Relaxed point defects in NaTl4In5Se10 (R-3m)

Each is one defect in a periodic cell, named by the atoms that it adds and removes. Nearby atoms may have rearranged, and its site needn't be the most stable one. Unless it was free, the lattice is the bulk crystal's, which may come from another functional.

In in place of one Se atom (In81Na16Se159Tl64, charge -1), loosely relaxed in r2SCAN+rVV10:
320
Lattice="-16.0401 0 0 -8.02 -13.8911 0 -8.02 4.6304 37.4284" pbc="T T T"
Na -20.052 -13.89 -0.004
Na -18.045 -10.418 -0.002
Na -14.036 -10.417 -0.003
Na -10.026 -10.417 -0.003
Na -6.016 -10.417 -0.003
Na -16.041 -6.945 -0.002
Na -12.031 -6.945 -0.003
Na -4.011 -6.945 -0.001
Na -14.035 -3.473 -0.002
Na -6.016 -3.472 -0.003
Na -2.005 -3.473 -0.002
Na -8.021 0 -0.002
Na -4.011 0.001 -0.002
Na -0.001 0.001 -0.004
Se -20.046 -11.569 1.893
Se -16.039 -11.57 1.893
Se -12.029 -11.57 1.89
Se -8.018 -11.571 1.888
Se -18.043 -8.099 1.895
Se -14.033 -8.098 1.892
Se -10.023 -8.098 1.887
Se -6.014 -8.099 1.888
Se -16.038 -4.627 1.892
Se -12.029 -4.625 1.886
Se -8.017 -4.624 1.889
Se -4.008 -4.624 1.888
Se -14.033 -1.152 1.888
Se -10.025 -1.151 1.886
Se -6.012 -1.153 1.888
Se -2.002 -1.152 1.888
In -22.058 -12.731 3.428
In -18.049 -12.733 3.43
In -14.037 -12.732 3.429
In -10.028 -12.733 3.426
In -20.056 -9.259 3.432
In -16.042 -9.259 3.432
In -12.032 -9.259 3.428
In -8.022 -9.258 3.426
In -18.049 -5.785 3.431
In -14.037 -5.785 3.429
In -10.027 -5.785 3.427
In -6.021 -5.786 3.427
In -16.044 -2.314 3.426
In -12.031 -2.314 3.426
In -8.024 -2.316 3.426
In -4.013 -2.314 3.426
Se -8.025 -0.013 4.948
Se -22.064 -10.419 4.958
Se -18.048 -10.418 4.966
Se -14.04 -10.417 4.963
Se -10.028 -10.418 4.955
Se -20.066 -6.94 4.95
Se -16.044 -6.947 4.963
Se -12.028 -6.941 4.951
Se -8.028 -6.945 4.958
Se -18.052 -3.471 4.957
Se -14.039 -3.47 4.955
Se -10.032 -3.473 4.958
Se -6.019 -3.471 4.96
Se -16.045 0 4.955
Se -12.037 -0.002 4.957
Se -4.015 -0.003 4.955
Tl -16.036 -11.591 7.243
Tl -18.057 -8.088 7.245
Tl -14.024 -8.095 7.25
Tl -24.059 -11.573 7.257
Tl -20.051 -11.573 7.255
Tl -12.024 -11.574 7.25
Tl -22.057 -8.101 7.257
Tl -10.021 -8.103 7.251
Tl -20.048 -4.624 7.255
Tl -16.039 -4.622 7.252
Tl -12.03 -4.623 7.251
Tl -8.02 -4.626 7.256
Tl -18.043 -1.151 7.259
Tl -14.034 -1.154 7.256
Tl -10.025 -1.153 7.256
Tl -6.011 -1.153 7.254
Se -16.047 -9.26 9.431
Se -20.062 -9.258 9.532
Se -12.01 -9.278 9.547
Se -22.049 -5.782 9.539
Se -18.032 -5.756 9.548
Se -14.041 -5.758 9.542
Se -10.028 -5.786 9.538
Se -8.015 -2.304 9.538
Se -10.032 1.157 9.532
Se -24.058 -9.266 9.555
Se -20.034 -2.3 9.555
Se -16.039 -2.307 9.561
Se -12.035 -2.301 9.552
Se -18.042 1.162 9.565
Se -14.034 1.163 9.556
Se -5.983 1.161 9.55
In -18.041 -10.411 11.031
In -14.051 -10.412 11.024
In -16.046 -6.953 11.024
In -22.045 -10.415 11.091
In -10.021 -10.421 11.105
In -20.051 -6.938 11.082
In -12.035 -6.945 11.073
In -8.022 -6.946 11.08
In -18.041 -3.468 11.106
In -14.038 -3.464 11.1
In -10.029 -3.467 11.079
In -6.009 -3.466 11.084
In -16.037 0.005 11.087
In -12.025 0.014 11.09
In -8.016 0.004 11.082
In -4.006 0.006 11.108
Se -16.042 -11.539 12.525
Se -18.016 -8.12 12.521
Se -14.083 -8.127 12.516
Se -24.055 -11.581 12.623
Se -20.075 -11.586 12.631
Se -22.058 -8.105 12.606
Se -10.037 -8.105 12.605
Se -20.05 -4.626 12.61
Se -12.039 -4.637 12.602
Se -8.026 -4.631 12.593
Se -18.037 -1.154 12.628
Se -14.036 -1.15 12.621
Se -10.028 -1.153 12.604
Se -6.014 -1.156 12.61
Se -11.976 -11.602 12.682
Se -16.036 -4.573 12.675
Tl -24.063 -9.263 14.945
Tl -16.054 -9.261 14.919
Tl -19.985 -9.222 14.905
Tl -12.123 -9.204 14.894
Tl -18.036 -5.85 14.936
Tl -14.035 -5.895 14.894
Tl -22.047 -5.783 14.907
Tl -10.027 -5.789 14.909
Tl -16.017 -2.277 14.899
Tl -12.023 -2.322 14.94
Tl -8.013 -2.31 14.908
Tl -18.003 1.157 14.903
Tl -9.964 1.2 14.903
Tl -6.063 1.199 14.931
Tl -20.013 -2.292 14.992
Tl -14.06 1.142 14.951
Se -26.233 -10.306 17.065
Se -21.927 -10.329 17.069
Se -14.016 -3.668 17.068
Se -18.016 -3.633 17.092
Se -20.176 0.108 17.098
Se -11.89 0.063 17.07
Se -18.034 -10.41 17.215
Se -14.078 -10.401 17.213
Se -16.044 -6.984 17.213
Se -24.058 -6.921 17.166
Se -20.052 -6.948 17.184
Se -12.024 -6.94 17.18
Se -22.05 -3.47 17.172
Se -9.999 -3.486 17.168
Se -8.024 -0.002 17.185
In -16.055 -0.011 17.325
In -24.123 -11.431 18.623
In -13.928 -1.285 18.613
In -12.054 -11.565 18.716
In -22.035 -8.081 18.68
In -18.052 -8.116 18.738
In -14.045 -8.108 18.733
In -10.053 -8.074 18.686
In -16.041 -4.65 18.715
In -12.012 -4.674 18.69
In -24.047 -4.628 18.721
In -20.03 -4.65 18.67
In -9.992 -1.157 18.684
In -6.024 -1.134 18.676
In -12.052 2.304 18.693
In -8.038 2.316 18.738
In -18.108 -1.185 18.813
Se -20.077 -9.272 20.243
Se -24.061 -9.242 20.154
Se -12.047 -9.239 20.236
Se -22.055 -5.782 20.24
Se -18.066 -5.81 20.245
Se -14.021 -5.815 20.236
Se -20.077 -2.335 20.196
Se -12.009 -2.333 20.156
Se -8.01 -2.325 20.244
Se -10.048 1.137 20.242
Se -6.048 1.149 20.247
Se -14.019 1.157 20.206
Se -16.054 -9.267 20.287
Se -10.013 -5.788 20.254
Se -15.961 -2.474 20.376
Se -18.152 1.3 20.385
Tl -22.081 -10.483 22.441
Tl -16.062 -0.01 22.415
Tl -12.091 -0.001 22.448
Tl -26.08 -10.364 22.509
Tl -18.062 -10.431 22.514
Tl -14.024 -10.422 22.515
Tl -20.048 -6.959 22.52
Tl -16.036 -6.934 22.514
Tl -12.028 -6.946 22.53
Tl -18.025 -3.475 22.487
Tl -13.997 -3.517 22.507
Tl -20.051 0.014 22.492
Tl -8.035 0.001 22.52
Tl -24.055 -6.975 22.559
Tl -22.036 -3.466 22.556
Tl -10.045 -3.466 22.563
Se -22.054 -8.112 24.827
Se -18.037 -8.106 24.823
Se -14.025 -8.1 24.836
Se -24.063 -4.637 24.816
Se -20.055 -4.64 24.838
Se -16.029 -4.628 24.828
Se -22.067 -1.165 24.839
Se -18.042 -1.157 24.825
Se -14.038 -1.166 24.826
Se -10.03 -1.162 24.829
Se -20.04 2.32 24.828
Se -16.047 2.314 24.826
Se -12.033 2.309 24.814
Se -8.016 2.316 24.824
Se -26.058 -8.063 24.885
Se -11.989 -4.649 24.885
In -20.049 -9.272 26.342
In -16.041 -2.316 26.349
In -18.042 1.152 26.35
In -14.039 1.151 26.34
In -10.03 1.154 26.343
In -28.066 -9.262 26.368
In -24.057 -9.27 26.357
In -16.038 -9.265 26.351
In -26.059 -5.79 26.408
In -22.048 -5.799 26.35
In -18.042 -5.793 26.351
In -14.03 -5.792 26.366
In -24.061 -2.313 26.354
In -20.051 -2.32 26.35
In -12.035 -2.315 26.357
In -22.054 1.154 26.353
Se -26.066 -10.428 27.901
Se -22.054 -10.429 27.888
Se -18.049 -10.427 27.88
Se -14.039 -10.428 27.888
Se -24.037 -6.951 27.912
Se -20.044 -6.963 27.889
Se -16.045 -6.953 27.888
Se -12.049 -6.962 27.936
Se -22.062 -3.485 27.892
Se -18.049 -3.48 27.889
Se -14.04 -3.478 27.899
Se -10.014 -3.461 27.912
Se -20.054 -0.009 27.889
Se -16.042 -0.007 27.894
Se -12.034 -0.003 27.888
Se -8.028 0.004 27.892
Tl -26.062 -8.105 30.181
Tl -22.049 -8.109 30.181
Tl -18.045 -8.112 30.176
Tl -14.045 -8.112 30.185
Tl -24.057 -4.632 30.18
Tl -20.053 -4.64 30.168
Tl -16.041 -4.636 30.175
Tl -12.029 -4.63 30.182
Tl -22.06 -1.164 30.169
Tl -18.046 -1.161 30.178
Tl -14.031 -1.159 30.176
Tl -10.024 -1.153 30.182
Tl -20.052 2.311 30.176
Tl -16.036 2.314 30.176
Tl -12.029 2.311 30.175
Tl -8.022 2.313 30.178
Se -28.063 -9.258 32.472
Se -24.051 -9.26 32.479
Se -20.04 -9.262 32.479
Se -16.038 -9.263 32.485
Se -26.059 -5.787 32.48
Se -22.046 -5.788 32.477
Se -18.039 -5.79 32.475
Se -14.026 -5.787 32.474
Se -24.054 -2.312 32.477
Se -20.046 -2.316 32.473
Se -16.032 -2.314 32.472
Se -12.023 -2.313 32.48
Se -22.051 1.158 32.475
Se -18.036 1.159 32.472
Se -14.027 1.159 32.477
Se -10.017 1.162 32.48
In -28.066 -6.947 34.002
In -24.054 -6.945 34.002
In -20.046 -6.948 34.003
In -16.036 -6.946 34.002
In -26.059 -3.473 34.003
In -22.053 -3.474 34.001
In -18.04 -3.474 33.997
In -14.032 -3.474 34.001
In -24.057 -0.001 34.004
In -20.045 -0.001 33.998
In -16.036 -0.002 34
In -12.024 0.001 34.004
In -22.05 3.471 34.001
In -18.042 3.471 34
In -14.029 3.472 34.003
In -10.022 3.471 34.009
Se -30.076 -8.107 35.542
Se -26.065 -8.108 35.542
Se -22.057 -8.108 35.544
Se -18.047 -8.105 35.546
Se -28.071 -4.634 35.542
Se -24.062 -4.635 35.545
Se -20.051 -4.634 35.54
Se -16.042 -4.635 35.54
Se -26.067 -1.162 35.545
Se -22.054 -1.162 35.541
Se -18.047 -1.162 35.539
Se -14.037 -1.162 35.542
Se -24.06 2.309 35.545
Se -20.052 2.31 35.54
Se -16.042 2.31 35.541
Se -12.033 2.31 35.546
Na -16.042 -2.315 37.424
Na -18.047 1.159 37.423

In in place of one Se atom (In81Na16Se159Tl64, charge +2, atomic moments summing to 0.5 μB), relaxed in r2SCAN+rVV10:
320
Lattice="-16.0401 0 0 -8.02 -13.8911 0 -8.02 4.6304 37.4284" pbc="T T T"
Na -18.043 -3.476 -0.001
Na -14.03 -3.478 0
Na -16.038 -0.002 -0.001
Se -20.05 -11.576 1.877
Se -16.037 -11.579 1.868
Se -12.023 -11.576 1.878
Se -8.016 -11.574 1.891
Se -18.045 -8.104 1.881
Se -14.029 -8.104 1.884
Se -10.017 -8.102 1.898
Se -6.014 -8.1 1.897
Se -16.034 -4.638 1.887
Se -12.019 -4.638 1.896
Se -8.014 -4.643 1.9
Se -4.011 -4.637 1.894
Se -14.031 -1.162 1.885
Se -10.02 -1.166 1.878
Se -6.012 -1.166 1.875
Se -2.001 -1.161 1.884
In -22.054 -12.741 3.413
In -18.048 -12.742 3.399
In -14.034 -12.743 3.395
In -10.027 -12.741 3.414
In -20.052 -9.271 3.411
In -16.042 -9.271 3.402
In -12.028 -9.269 3.413
In -8.02 -9.266 3.43
In -18.045 -5.798 3.417
In -14.035 -5.798 3.42
In -10.024 -5.796 3.439
In -6.017 -5.795 3.438
In -16.041 -2.326 3.414
In -12.03 -2.323 3.415
In -8.019 -2.326 3.411
In -4.012 -2.321 3.414
Se -18.045 -10.434 4.937
Se -14.043 -10.437 4.932
Se -16.045 -6.967 4.949
Se -18.05 -3.484 4.946
Se -14.04 -3.483 4.949
Se -16.044 -0.01 4.942
Se -12.029 -0.008 4.942
Se -8.024 -0.002 4.926
Se -4.019 -0.007 4.939
Se -22.053 -10.433 4.952
Se -10.033 -10.433 4.953
Se -20.046 -6.964 4.955
Se -12.041 -6.964 4.96
Se -8.024 -6.961 4.979
Se -10.027 -3.469 4.958
Se -6.019 -3.468 4.957
Tl -24.058 -11.582 7.196
Tl -20.036 -11.581 7.201
Tl -16.041 -11.589 7.175
Tl -12.045 -11.581 7.203
Tl -22.042 -8.123 7.228
Tl -18.04 -8.139 7.202
Tl -14.043 -8.141 7.195
Tl -10.037 -8.124 7.232
Tl -16.043 -4.652 7.187
Tl -20.058 -4.647 7.193
Tl -12.026 -4.645 7.195
Tl -8.02 -4.628 7.227
Tl -18.054 -1.16 7.181
Tl -14.031 -1.16 7.184
Tl -10.012 -1.143 7.201
Tl -6.03 -1.142 7.205
Se -24.058 -9.272 9.538
Se -22.057 -5.801 9.529
Se -18.061 -5.83 9.495
Se -14.021 -5.832 9.491
Se -10.024 -5.8 9.524
Se -20.068 -2.317 9.496
Se -16.043 -2.328 9.482
Se -12.01 -2.317 9.491
Se -8.019 -2.306 9.533
Se -18.058 1.163 9.514
Se -14.022 1.163 9.515
Se -20.033 -9.289 9.578
Se -16.037 -9.304 9.578
Se -12.049 -9.286 9.574
Se -10.011 1.181 9.575
Se -6.03 1.185 9.576
In -10.029 -10.421 11.05
In -16.046 -7.009 11
In -8.025 -6.951 11.045
In -18.068 -3.509 10.962
In -14.02 -3.509 10.953
In -10.024 -3.483 11.039
In -6.024 -3.483 11.041
In -16.042 -0.002 10.978
In -12.008 -0.004 11.006
In -4.037 -0.003 11.005
In -22.057 -10.424 11.056
In -18.044 -10.425 11.12
In -14.038 -10.421 11.131
In -20.06 -6.956 11.056
In -12.027 -6.955 11.054
In -8.022 -0.012 11.084
Se -16.046 -4.693 12.492
Se -18.046 -1.19 12.525
Se -14.045 -1.193 12.521
Se -24.068 -11.609 12.578
Se -20.108 -11.626 12.638
Se -11.983 -11.624 12.637
Se -22.07 -8.109 12.594
Se -18.067 -8.1 12.623
Se -14.024 -8.093 12.632
Se -10.026 -8.11 12.591
Se -20.046 -4.627 12.562
Se -12.048 -4.626 12.554
Se -8.028 -4.635 12.582
Se -10.044 -1.177 12.588
Se -6.007 -1.175 12.586
Se -16.048 -11.605 12.671
Tl -16.039 -2.453 14.322
Tl -24.066 -9.259 14.848
Tl -22.055 -5.768 14.84
Tl -10.038 -5.772 14.833
Tl -8.021 -2.317 14.85
Tl -17.996 1.101 14.788
Tl -14.086 1.1 14.778
Tl -20.066 -9.264 14.861
Tl -12.021 -9.268 14.859
Tl -16.042 -9.234 14.885
Tl -18.024 -5.713 14.872
Tl -14.065 -5.703 14.869
Tl -20.036 -2.311 14.863
Tl -12.051 -2.311 14.862
Tl -10.069 1.138 14.888
Tl -5.968 1.137 14.889
In -16.045 -0.917 16.87
Se -24.062 -6.935 17.145
Se -20.029 -6.897 17.138
Se -12.055 -6.902 17.131
Se -26.013 -10.469 17.181
Se -22.11 -10.47 17.177
Se -18.047 -10.404 17.16
Se -14.032 -10.405 17.163
Se -16.04 -6.891 17.162
Se -22.024 -3.445 17.185
Se -10.051 -3.445 17.174
Se -17.969 -3.28 17.209
Se -14.111 -3.292 17.2
Se -12.101 -0.019 17.243
Se -8.015 0.033 17.152
Se -19.971 -0.027 17.253
In -20.045 -11.554 18.693
In -12.039 -11.558 18.693
In -16.043 -11.549 18.706
In -22.05 -8.07 18.671
In -18.043 -8.08 18.683
In -14.04 -8.08 18.685
In -10.041 -8.067 18.668
In -20.102 -4.642 18.741
In -16.042 -4.597 18.714
In -11.995 -4.639 18.723
In -8.025 -4.62 18.703
In -9.987 -1.136 18.696
In -6.06 -1.137 18.705
In -24.063 -11.369 18.869
In -13.846 -1.197 19.05
In -18.253 -1.209 19.074
Se -20.066 -9.239 20.19
Se -16.045 -9.23 20.22
Se -12.024 -9.24 20.193
Se -22.08 -5.798 20.227
Se -10.019 -5.793 20.219
Se -18.063 -5.744 20.196
Se -14.027 -5.744 20.197
Se -8.028 -2.309 20.217
Se -17.998 1.199 20.248
Se -14.09 1.205 20.25
Se -10.037 1.167 20.222
Se -6.015 1.167 20.225
Se -24.068 -9.143 20.286
Se -20.189 -2.376 20.38
Se -11.911 -2.374 20.36
Se -16.052 -2.293 20.354
Tl -18.05 -10.395 22.535
Tl -14.028 -10.393 22.537
Tl -12.027 -6.923 22.548
Tl -8.021 0.002 22.541
Tl -26.072 -10.374 22.609
Tl -22.04 -10.376 22.604
Tl -24.066 -6.883 22.639
Tl -20.055 -6.924 22.551
Tl -16.038 -6.915 22.555
Tl -18.041 -3.484 22.636
Tl -14.029 -3.481 22.631
Tl -20.059 0.038 22.626
Tl -16.035 0.034 22.633
Tl -12.019 0.035 22.615
Tl -22.14 -3.517 22.661
Tl -9.946 -3.514 22.654
Se -26.063 -8.077 24.848
Se -22.052 -8.077 24.841
Se -18.038 -8.081 24.811
Se -14.03 -8.082 24.817
Se -20.059 -4.619 24.84
Se -16.033 -4.615 24.842
Se -12.012 -4.62 24.845
Se -22.048 -1.153 24.824
Se -10.023 -1.154 24.828
Se -18.04 -1.142 24.84
Se -14.027 -1.143 24.838
Se -20.044 2.337 24.828
Se -16.033 2.344 24.838
Se -12.025 2.335 24.828
Se -8.013 2.328 24.804
Se -24.058 -4.632 24.932
In -16.037 -9.251 26.346
In -28.073 -9.25 26.375
In -24.057 -9.247 26.386
In -20.041 -9.247 26.366
In -26.077 -5.784 26.435
In -22.04 -5.783 26.427
In -18.041 -5.782 26.371
In -14.034 -5.781 26.374
In -24.057 -2.298 26.411
In -20.046 -2.303 26.381
In -16.035 -2.305 26.387
In -12.031 -2.304 26.383
In -22.055 1.172 26.358
In -18.045 1.174 26.378
In -14.028 1.172 26.379
In -10.019 1.174 26.359
Se -26.07 -10.411 27.891
Se -22.046 -10.41 27.887
Se -18.039 -10.408 27.87
Se -14.042 -10.411 27.872
Se -24.058 -6.957 27.927
Se -20.033 -6.948 27.895
Se -16.041 -6.946 27.879
Se -12.048 -6.95 27.903
Se -22.041 -3.452 27.917
Se -18.044 -3.47 27.889
Se -14.037 -3.47 27.894
Se -10.038 -3.451 27.919
Se -20.055 0.013 27.882
Se -16.041 0.011 27.886
Se -12.022 0.014 27.885
Se -8.02 0.017 27.876
Tl -26.07 -8.106 30.225
Tl -22.04 -8.107 30.225
Tl -18.035 -8.107 30.219
Tl -14.044 -8.11 30.22
Tl -24.056 -4.621 30.224
Tl -20.038 -4.63 30.221
Tl -16.039 -4.636 30.203
Tl -12.036 -4.628 30.223
Tl -18.045 -1.153 30.204
Tl -14.03 -1.152 30.204
Tl -22.051 -1.139 30.223
Tl -10.02 -1.138 30.224
Tl -20.055 2.323 30.207
Tl -16.035 2.322 30.206
Tl -12.017 2.326 30.206
Tl -8.019 2.327 30.218
Se -28.068 -9.259 32.476
Se -24.051 -9.258 32.472
Se -20.035 -9.259 32.478
Se -16.032 -9.261 32.485
Se -26.057 -5.782 32.472
Se -22.044 -5.783 32.475
Se -18.036 -5.787 32.476
Se -14.029 -5.79 32.478
Se -24.051 -2.307 32.472
Se -20.043 -2.312 32.47
Se -16.031 -2.314 32.461
Se -12.019 -2.31 32.469
Se -22.05 1.167 32.48
Se -18.038 1.164 32.464
Se -14.023 1.162 32.466
Se -10.013 1.168 32.483
In -28.064 -6.948 34.004
In -24.055 -6.944 34.003
In -20.042 -6.949 34.005
In -16.038 -6.945 34.012
In -26.057 -3.47 34.003
In -22.051 -3.469 34.004
In -18.036 -3.472 34
In -14.032 -3.471 33.999
In -24.054 0.001 34.01
In -20.043 0.002 34.002
In -16.035 -0.002 33.988
In -12.024 0.002 34.003
In -22.047 3.473 34.014
In -18.042 3.472 34.002
In -14.025 3.472 34.003
In -10.02 3.474 34.018
Se -30.077 -8.105 35.541
Se -26.064 -8.108 35.534
Se -22.056 -8.107 35.533
Se -18.043 -8.106 35.546
Se -28.072 -4.632 35.531
Se -24.06 -4.633 35.535
Se -20.048 -4.633 35.533
Se -16.04 -4.631 35.537
Se -26.067 -1.16 35.538
Se -22.051 -1.16 35.538
Se -18.043 -1.162 35.53
Se -14.038 -1.16 35.529
Se -24.059 2.31 35.546
Se -20.046 2.308 35.541
Se -16.039 2.308 35.526
Se -12.031 2.308 35.542
Na -26.068 -5.789 37.414
Na -22.054 -5.788 37.416
Na -18.042 -5.788 37.424
Na -14.037 -5.787 37.423
Na -24.059 -2.316 37.419
Na -20.045 -2.318 37.423
Na -16.039 -2.317 37.422
Na -12.034 -2.314 37.419
Na -18.039 1.149 37.422
Na -14.034 1.151 37.42
Na -20.049 4.628 37.42
Na -16.039 4.624 37.412
Na -12.029 4.628 37.42
